Relaxed crystal structures

K6PBr3 (R-3), relaxed in r2SCAN:
{"group": "R-3", "cell": {"a": 8.064, "c": 23.956}, "sites": [["P", "3a", 0, 0, 0], ["Br", "3b", 0, 0, 0.5], ["Br", "6c", 0, 0, 0.1907], ["K", "18f", 0.2804, 0.298, 0.0882]]}

KCdBr3 (R3c), relaxed in r2SCAN:
{"group": "R3c", "cell": {"a": 7.712, "c": 18.573}, "sites": [["K", "6a", 0, 0, 0.28], ["Cd", "6a", 0, 0, 0.0129], ["Br", "18b", 0.4226, 0.0045, 0.2588]]}

CdBr2 (Pnnm), relaxed in r2SCAN:
{"group": "Pnnm", "cell": {"a": 6.395, "b": 6.825, "c": 4.049}, "sites": [["Cd", "2a", 0, 0, 0], ["Br", "4g", 0.2626, 0.3437, 0]]}

CsCdBr3 (I4/mcm), relaxed in r2SCAN:
{"group": "I4/mcm", "cell": {"a": 7.835, "c": 11.091}, "sites": [["Cs", "4b", 0, 0.5, 0.25], ["Cd", "4c", 0, 0, 0], ["Br", "4a", 0, 0, 0.25], ["Br", "8h", 0.243, 0.743, 0]]}

RbCdBr3 (I4/mcm), relaxed in r2SCAN:
{"group": "I4/mcm", "cell": {"a": 7.597, "c": 11.299}, "sites": [["Rb", "4b", 0, 0.5, 0.25], ["Cd", "4c", 0, 0, 0], ["Br", "4a", 0, 0, 0.25], ["Br", "8h", 0.1926, 0.6926, 0]]}

Cs2CdBr4 (I4/mmm), relaxed in r2SCAN:
{"group": "I4/mmm", "cell": {"a": 5.576, "c": 17.747}, "sites": [["Cd", "2a", 0, 0, 0], ["Br", "4c", 0, 0.5, 0], ["Br", "4e", 0, 0, 0.1548], ["Cs", "4e", 0, 0, 0.36]]}
